Relaxed surfaces of GaIrSi6 (R-3)

Miller indices refer to the conventional cell with roughly a = 9.7 Å, c = 4.9 Å. A slab's termination, or an adsorbate's site, needn't be the most stable one. Unless it was free, the lattice is the bulk crystal's, which may come from another functional.

A (02-21) slab (8 Ga, 8 Ir and 48 Si atoms), relaxed in r2SCAN:
64
Lattice="6.4583 0 0 1.6922 12.8052 0 0 0 26.9788" pbc="T T F"
Ga 6.303 0.33 7.348
Si 2.128 2.806 7.903
Si 2.903 9.242 7.909
Si 4.172 1.512 7.966
Si 4.834 8.046 8.124
Si 4.347 5.874 8.83
Si 6.253 4.52 8.907
Ir 2.088 5.078 8.945
Ir 2.817 11.588 8.872
Si 5.144 12.292 8.908
Si 7.011 10.908 9.02
Si 2.028 7.47 9.349
Si 1.265 1.16 9.495
Si 5.626 2.332 9.695
Si 6.472 8.703 9.671
Ga 3.244 3.351 10.105
Ga 4.032 9.804 10.059
Si 0.955 5.12 11.072
Si 5.31 6.29 11.064
Si 1.817 11.541 11.104
Si 6.16 12.691 11.116
Si 2.866 7.948 11.623
Si 2.055 1.548 11.74
Ir 4.438 2.302 11.94
Ir 5.258 8.731 11.899
Si 7.648 9.534 12.226
Si 6.816 3.13 12.257
Si 4.352 4.694 12.571
Si 5.221 11.097 12.596
Si 2.329 5.94 12.809
Si 3.197 12.33 12.868
Ga 5.648 0.978 13.518
Ga 6.422 7.355 13.461
Si 4.107 8.808 14.111
Si 3.283 2.393 14.169
Si 1.26 3.639 14.408
Si 2.084 10.042 14.383
Si 5.255 5.203 14.722
Si 6.115 11.604 14.752
Ir 1.174 6.031 15.039
Ir 2.047 12.407 15.08
Si 3.557 6.785 15.239
Si 2.746 0.385 15.356
Si 0.303 2.043 15.915
Si 4.657 3.213 15.907
Si 1.144 8.447 15.863
Si 5.487 9.598 15.875
Ga 2.368 4.982 16.874
Ga 3.273 11.334 16.92
Si 6.444 6.001 17.284
Si 7.29 12.435 17.308
Si 4.347 7.173 17.484
Si 3.585 0.863 17.629
Ir 3.524 3.255 18.033
Si 6.752 10.23 17.959
Si 1.265 2.459 18.148
Si 5.818 3.813 18.071
Si 2.16 8.847 18.071
Ir 4.488 9.55 18.106
Si 0.778 0.287 18.855
Si 1.441 6.821 19.013
Si 3.485 5.527 19.076
Si 4.401 11.896 19.07
Ga 5.767 8.003 19.631

A (02-21) slab (4 Ga, 4 Ir and 24 Si atoms), relaxed in r2SCAN with the first 13 atoms held:
32
Lattice="6.4583 0 0 -0.8461 6.4026 0 0 0 26.2915" pbc="T T F"
Si 1.239 0.244 11.012
Si -0.499 4.441 11.147
Si 4.687 1.819 11.663
Ir 3.575 4.078 11.907
Si 2.463 6.337 12.152
Si 1.19 3.715 12.667
Si 0.298 1.509 12.802
Ga 4.766 5.437 13.489
Si 3.622 2.963 14.177
Si 2.73 0.757 14.311
Si 0.611 4.538 14.827
Ir 0.345 0.394 15.072
Si 5.692 2.653 15.316
Ga 5.288 6.269 7.263
Si 3.46 1.773 7.858
Si 4.455 3.94 7.962
Ir 1.113 1.291 8.822
Si 0.095 3.506 8.919
Si 1.253 5.534 8.931
Si 5.191 1.107 9.44
Si 3.484 5.264 9.693
Ga 2.671 2.694 10.093
Si 4.407 0.042 15.874
Si 2.686 4.226 15.921
Ga 1.238 1.73 16.877
Si -0.314 5.619 17.341
Si 5.153 3.453 17.594
Ir 2.81 3.118 18.027
Si 3.847 0.962 18.119
Si 1.921 5.294 18.112
Si 6.044 0.767 18.836
Si 0.562 2.846 19.03

A (12-32) slab (6 Ga, 6 Ir and 36 Si atoms), relaxed in r2SCAN:
48
Lattice="6.4583 0 0 -2.383 10.5713 0 0 0 24.3423" pbc="T T F"
Si -0.755 8.335 7.174
Si 5.163 3.218 7.25
Si 0.502 10.484 7.252
Ga 1.062 5.681 7.447
Ir 5.186 0.754 7.57
Si 3.193 4.466 7.745
Si 3.464 9.076 7.669
Si 1.065 1.309 7.759
Si 1.661 3.206 9.108
Ga 3.91 1.975 9.15
Si -0.448 4.388 9.232
Ir -0.201 6.875 9.249
Si 2.173 7.728 9.217
Si 3.845 6.071 9.332
Si -0.546 9.534 9.274
Si 6.274 0.165 9.627
Si 2.576 9.308 10.982
Si 2.849 4.976 11.222
Ga -1.447 7.733 11.155
Si 0.556 10.561 11.164
Si 0.489 1.667 11.328
Ir 2.856 2.471 11.283
Si 5.234 3.315 11.272
Si 0.785 6.128 11.407
Si -0.63 4.921 12.935
Si -0.334 9.382 13.014
Si 3.764 6.073 13.12
Si 1.38 7.733 13.07
Ir 3.758 8.578 13.059
Si 6.058 0.488 13.179
Ga 1.602 3.316 13.188
Si 4.037 1.741 13.36
Si 2.722 0.312 14.716
Si 2.768 4.978 15.01
Si 0.702 1.514 15.068
Si 4.441 3.32 15.126
Ir 0.356 4.174 15.093
Si 0.603 6.661 15.11
Si -1.506 7.843 15.234
Ga 2.704 9.074 15.192
Si 3.421 6.583 16.597
Si -0.91 9.739 16.583
Si 3.149 1.972 16.673
Ir 1.427 10.295 16.772
Ga -0.906 5.368 16.895
Si 6.112 0.565 17.09
Si 1.45 7.83 17.092
Si 0.91 2.714 17.168

A (10-10) slab (4 Ga, 4 Ir and 24 Si atoms), relaxed in r2SCAN with the first 14 atoms held:
32
Lattice="4.8047 0 0 0 9.7132 0 0 0 24.7648" pbc="T T F"
Si 0.087 4.086 10.416
Si 1.688 2.325 10.528
Ir 0.801 0 10.98
Ga 3.203 0 10.98
Si 4.718 7.388 11.432
Si 1.515 5.628 11.545
Si 3.29 3.303 11.997
Si 4.718 1.554 12.768
Si 1.688 8.942 13.22
Si 3.29 7.182 13.332
Ga 0 4.857 13.784
Ir 2.402 4.857 13.784
Si 1.515 2.532 14.236
Si 3.116 0.771 14.349
Si 1.926 1.06 7.361
Si 3.322 8.944 7.658
Si 4.714 7.04 7.786
Ga 1.557 4.851 7.989
Ir 3.947 4.909 8.4
Si 3.219 2.618 8.595
Si 4.75 0.788 8.714
Si 1.602 8.188 9.152
Si 3.091 6.476 9.945
Si 0.112 8.094 14.82
Si 1.601 6.382 15.613
Si 3.258 4.068 16.051
Si 4.789 2.239 16.17
Ir 4.06 9.661 16.365
Ga 1.646 0.006 16.776
Si 3.294 7.529 16.979
Si 4.685 5.626 17.107
Si 1.278 3.797 17.403

A (10-10) slab (4 Ga, 4 Ir and 24 Si atoms), relaxed in r2SCAN with the first 14 atoms held:
32
Lattice="4.8047 0 0 0 9.7132 0 0 0 24.7648" pbc="T T F"
Si 0.087 4.086 10.416
Si 1.688 2.325 10.528
Ir 0.801 0 10.98
Ga 3.203 0 10.98
Si 4.718 7.388 11.432
Si 1.515 5.628 11.545
Si 3.29 3.303 11.997
Si 4.718 1.554 12.768
Si 1.688 8.942 13.22
Si 3.29 7.182 13.332
Ga 0 4.857 13.784
Ir 2.402 4.857 13.784
Si 1.515 2.532 14.236
Si 3.116 0.771 14.349
Si 1.892 1.105 7.29
Si 3.302 8.984 7.659
Si 4.677 7.07 7.83
Ga 1.556 4.835 7.986
Ir 3.95 4.911 8.398
Si 3.207 2.612 8.597
Si 4.762 0.801 8.718
Si 1.603 8.187 9.159
Si 3.081 6.472 9.947
Si 0.122 8.097 14.818
Si 1.6 6.383 15.606
Si 3.246 4.056 16.047
Si 4.801 2.244 16.167
Ir 4.058 9.659 16.367
Ga 1.647 0.022 16.779
Si 3.331 7.5 16.935
Si 4.705 5.586 17.106
Si 1.312 3.752 17.475

A (3-2-12) slab (6 Ga, 6 Ir and 36 Si atoms), relaxed in r2SCAN with the first 21 atoms held:
48
Lattice="6.4583 0 0 2.383 10.5713 0 0 0 26.5221" pbc="T T F"
Si 3.576 1.398 10.993
Si 4.468 3.542 11.525
Ir 1.192 0.823 11.61
Ga 5.612 6.109 11.61
Si 6.756 8.676 11.695
Si 5.265 0.249 12.227
Si 6.538 2.905 12.52
Si 1.457 4.85 12.617
Si 2.73 7.507 12.91
Si 3.622 9.651 13.442
Ga 2.383 1.647 13.527
Ir 6.804 6.932 13.527
Si 3.527 4.214 13.612
Si 4.419 6.358 14.144
Si 5.692 9.014 14.436
Si 4.687 0.388 14.534
Si 5.959 3.044 14.827
Ir 3.575 2.47 15.444
Si 6.851 5.189 15.359
Ga 7.995 7.756 15.444
Si 2.681 10.322 15.529
Si 3.298 10.316 7.011
Si 2.061 1.739 7.781
Ga 2.857 4.315 7.811
Ir 7.589 9.781 7.971
Si 5.25 9.668 8.275
Si 4.201 1.203 8.637
Si 5.395 3.144 9.196
Si 6.663 5.938 9.177
Ga 2.75 10.533 9.508
Si 7.666 8.035 9.585
Si 1.146 2.563 9.842
Ir 4.359 5.183 9.755
Si 1.987 4.782 10.286
Si 3.309 7.352 10.518
Si 4.684 9.293 10.671
Si 1.164 1.893 16.009
Si 2.616 4.601 16.175
Si 3.862 6.575 16.507
Si 5.217 9.217 16.961
Si 3.967 0.783 17.182
Ir 2.837 8.668 17.197
Si 5.942 5.994 17.39
Si 6.225 0.228 17.947
Si 3.172 2.958 17.937
Si 7.051 8.032 17.898
Ga 5.458 3.813 18.289
Si 0.863 2.266 18.358
